Relaxed structures from a DFT study of cyclo[CCH(O)CH2CH2CCHCH2CH] adsorbed on Ir(111)

They can include metastable forms and reference structures, such as a clean host or a free molecule. Learned potentials proposed many of the starting structures, and made any amorphous part.

A slab (C8H9Ir96O), relaxed in rev-vdW-DF2 with the first 64 atoms held:
114
Lattice="10.9144 0 0 -5.4572 9.4522 0 0 0 27.5" pbc="T T F"
Ir 1.364 0.788 6
Ir 4.093 0.788 6
Ir 6.822 0.788 6
Ir 9.55 0.788 6
Ir 0 3.151 6
Ir 2.729 3.151 6
Ir 5.457 3.151 6
Ir 8.186 3.151 6
Ir -1.364 5.514 6
Ir 1.364 5.514 6
Ir 4.093 5.514 6
Ir 6.822 5.514 6
Ir -2.729 7.877 6
Ir 0 7.877 6
Ir 2.729 7.877 6
Ir 5.457 7.877 6
Ir 0 0 8.228
Ir 2.729 0 8.228
Ir 5.457 0 8.228
Ir 8.186 0 8.228
Ir -1.364 2.363 8.228
Ir 1.364 2.363 8.228
Ir 4.093 2.363 8.228
Ir 6.822 2.363 8.228
Ir -2.729 4.726 8.228
Ir 0 4.726 8.228
Ir 2.729 4.726 8.228
Ir 5.457 4.726 8.228
Ir -4.093 7.089 8.228
Ir -1.364 7.089 8.228
Ir 1.364 7.089 8.228
Ir 4.093 7.089 8.228
Ir 0 1.575 10.456
Ir 2.729 1.575 10.456
Ir 5.457 1.575 10.456
Ir 8.186 1.575 10.456
Ir -1.364 3.938 10.456
Ir 1.364 3.938 10.456
Ir 4.093 3.938 10.456
Ir 6.822 3.938 10.456
Ir -2.729 6.301 10.456
Ir 0 6.301 10.456
Ir 2.729 6.301 10.456
Ir 5.457 6.301 10.456
Ir -4.093 8.665 10.456
Ir -1.364 8.665 10.456
Ir 1.364 8.665 10.456
Ir 4.093 8.665 10.456
Ir 1.364 0.788 12.684
Ir 4.093 0.788 12.684
Ir 6.822 0.788 12.684
Ir 9.55 0.788 12.684
Ir 0 3.151 12.684
Ir 2.729 3.151 12.684
Ir 5.457 3.151 12.684
Ir 8.186 3.151 12.684
Ir -1.364 5.514 12.684
Ir 1.364 5.514 12.684
Ir 4.093 5.514 12.684
Ir 6.822 5.514 12.684
Ir -2.729 7.877 12.684
Ir 0 7.877 12.684
Ir 2.729 7.877 12.684
Ir 5.457 7.877 12.684
Ir 8.18 0.001 14.893
Ir 4.103 2.346 14.897
Ir 1.367 2.362 14.896
Ir 6.816 2.356 14.901
Ir 9.541 2.366 14.895
Ir -2.727 4.734 14.899
Ir -0.005 4.737 14.892
Ir 2.728 4.729 14.899
Ir 5.468 4.723 14.891
Ir -4.078 7.109 14.933
Ir -1.356 7.085 14.903
Ir 1.348 7.097 14.918
Ir 4.092 7.09 14.9
Ir -5.448 9.446 14.921
Ir -2.728 9.435 14.936
Ir 0.008 9.449 14.903
Ir -0.019 1.6 17.073
Ir 2.688 1.631 17.058
Ir 8.194 1.582 17.072
Ir -1.367 3.924 17.069
Ir 1.365 3.942 17.075
Ir 4.107 3.938 17.082
Ir 6.82 3.938 17.08
Ir 2.757 6.282 17.081
Ir 5.447 6.276 17.074
Ir 1.422 8.649 17.144
Ir 4.084 8.661 17.073
Ir 5.444 1.562 17.199
Ir -2.712 6.304 17.171
Ir 0.038 6.261 17.151
Ir -4.108 8.667 17.165
Ir -1.376 8.691 17.196
C 4.977 0.289 18.795
C -1.874 7.374 18.757
O -3.971 8.602 19.136
C 0.725 8.929 19.142
C -0.585 6.728 19.152
H 3.251 1.42 19.429
H 6.944 0.067 19.682
H -0.729 5.774 19.687
C -2.836 8.01 19.746
C 0.482 7.587 19.834
C 4.018 0.752 19.878
H 1.427 7.021 19.868
H -3.211 7.203 20.415
H 4.573 1.377 20.604
C -2.165 9.077 20.64
H 0.203 7.765 20.893
H 2.491 0.077 21.247
H -1.485 8.575 21.343

A slab (C8H9Ir96O), relaxed in rev-vdW-DF2 with the first 64 atoms held:
114
Lattice="10.9144 0 0 -5.4572 9.4522 0 0 0 27.5" pbc="T T F"
Ir 1.364 0.788 6
Ir 4.093 0.788 6
Ir 6.822 0.788 6
Ir 9.55 0.788 6
Ir 0 3.151 6
Ir 2.729 3.151 6
Ir 5.457 3.151 6
Ir 8.186 3.151 6
Ir -1.364 5.514 6
Ir 1.364 5.514 6
Ir 4.093 5.514 6
Ir 6.822 5.514 6
Ir -2.729 7.877 6
Ir 0 7.877 6
Ir 2.729 7.877 6
Ir 5.457 7.877 6
Ir 0 0 8.228
Ir 2.729 0 8.228
Ir 5.457 0 8.228
Ir 8.186 0 8.228
Ir -1.364 2.363 8.228
Ir 1.364 2.363 8.228
Ir 4.093 2.363 8.228
Ir 6.822 2.363 8.228
Ir -2.729 4.726 8.228
Ir 0 4.726 8.228
Ir 2.729 4.726 8.228
Ir 5.457 4.726 8.228
Ir -4.093 7.089 8.228
Ir -1.364 7.089 8.228
Ir 1.364 7.089 8.228
Ir 4.093 7.089 8.228
Ir 0 1.575 10.456
Ir 2.729 1.575 10.456
Ir 5.457 1.575 10.456
Ir 8.186 1.575 10.456
Ir -1.364 3.938 10.456
Ir 1.364 3.938 10.456
Ir 4.093 3.938 10.456
Ir 6.822 3.938 10.456
Ir -2.729 6.301 10.456
Ir 0 6.301 10.456
Ir 2.729 6.301 10.456
Ir 5.457 6.301 10.456
Ir -4.093 8.665 10.456
Ir -1.364 8.665 10.456
Ir 1.364 8.665 10.456
Ir 4.093 8.665 10.456
Ir 1.364 0.788 12.684
Ir 4.093 0.788 12.684
Ir 6.822 0.788 12.684
Ir 9.55 0.788 12.684
Ir 0 3.151 12.684
Ir 2.729 3.151 12.684
Ir 5.457 3.151 12.684
Ir 8.186 3.151 12.684
Ir -1.364 5.514 12.684
Ir 1.364 5.514 12.684
Ir 4.093 5.514 12.684
Ir 6.822 5.514 12.684
Ir -2.729 7.877 12.684
Ir 0 7.877 12.684
Ir 2.729 7.877 12.684
Ir 5.457 7.877 12.684
Ir 5.461 0.005 14.912
Ir 8.189 -0.001 14.896
Ir -1.367 2.374 14.901
Ir 1.37 2.363 14.895
Ir 4.122 2.364 14.933
Ir 6.82 2.366 14.935
Ir -2.723 4.726 14.897
Ir -0.008 4.715 14.899
Ir 2.737 4.718 14.898
Ir 5.462 4.725 14.905
Ir -1.358 7.074 14.89
Ir 1.368 7.073 14.896
Ir 4.102 7.073 14.9
Ir 6.817 7.062 14.92
Ir -2.727 9.445 14.894
Ir 5.46 9.443 14.899
Ir 8.218 1.505 17.069
Ir 0.003 1.568 17.085
Ir 2.7 1.568 17.075
Ir 1.381 3.922 17.081
Ir 0.025 6.293 17.069
Ir 2.725 6.29 17.07
Ir -2.716 6.352 17.118
Ir -1.361 8.643 17.058
Ir 1.383 8.625 17.074
Ir 4.107 8.649 17.077
Ir -4.088 8.685 17.078
Ir 5.431 1.521 17.152
Ir -1.354 3.932 17.212
Ir 4.134 3.94 17.171
Ir 6.881 3.894 17.212
Ir 5.445 6.324 17.169
C 5.519 4.066 18.766
C 8.273 4.236 18.821
O 5.044 1.708 19.102
C -2.805 5.689 19.113
C 5.559 5.507 19.163
H 7.268 1.543 19.473
H -1.929 6.101 19.646
C 5.617 2.86 19.712
H 4.651 5.822 19.703
C 6.817 6.032 19.854
H 6.738 7.124 19.974
C 7.049 2.398 20.143
H 9.156 2.732 20.096
C 8.244 3.35 20.061
H 5.007 3.073 20.615
H 8.281 4.01 20.945
H 6.865 5.607 20.881
H 6.983 1.974 21.158
